Relaxed point defects in Cu2CdSnSe4 (I-42m)

Each is one defect in a periodic cell, named by the atoms that it adds and removes. Nearby atoms may have rearranged, and its site needn't be the most stable one. Unless it was free, the lattice is the bulk crystal's, which may come from another functional.

One Se vacancy (Cd6Cu12Se23Sn6), relaxed in r2SCAN:
47
Lattice="2.9263 -8.7788 -5.7338 2.9263 8.7788 -5.7338 11.7051 5.8526 0" pbc="T T T"
Se 10.246 1.546 -9.853
Se 16.032 7.333 -9.863
Se 13.238 4.395 -9.789
Cu 9.163 -0.321 -8.983
Cu 5.521 3.307 -8.983
Cu 8.798 5.852 -8.558
Cu 5.847 -2.884 -8.481
Cu 11.731 2.985 -8.531
Cu 14.67 5.854 -8.469
Se 7.261 7.266 -7.357
Se 7.302 -4.413 -7.297
Se 10.293 -1.487 -7.285
Se 13.192 1.479 -7.334
Se 10.131 4.292 -7.28
Se 4.323 4.394 -7.281
Se 13.079 7.235 -7.28
Se 4.642 -1.209 -7.248
Sn 5.832 -5.87 -5.762
Cd 3.064 -2.764 -5.802
Sn 11.735 0.042 -5.755
Sn 6.267 0.405 -5.803
Cd 8.511 2.651 -5.781
Sn 5.845 5.83 -5.748
Sn 11.617 5.768 -5.722
Cd 8.772 8.764 -5.749
Sn 11.69 11.7 -5.682
Cd 8.726 -2.911 -5.613
Cd 2.887 2.817 -5.615
Se 4.44 -4.384 -4.15
Se 7.225 -1.394 -4.103
Se 4.467 1.364 -4.115
Se 10.229 1.393 -4.141
Se 7.257 4.376 -4.143
Se 13.107 4.373 -4.14
Se 4.41 7.262 -4.129
Se 10.256 7.271 -4.113
Se 13.164 10.316 -4.07
Cu 2.915 -0.049 -2.92
Cu 8.758 -0.037 -2.852
Cu 5.821 2.9 -2.858
Cu 11.653 2.896 -2.884
Cu 8.759 5.809 -2.886
Cu 11.704 8.789 -2.882
Se 1.497 1.472 -1.647
Se 7.357 1.501 -1.59
Se 10.187 4.335 -1.594
Cd 11.707 5.857 -0.023
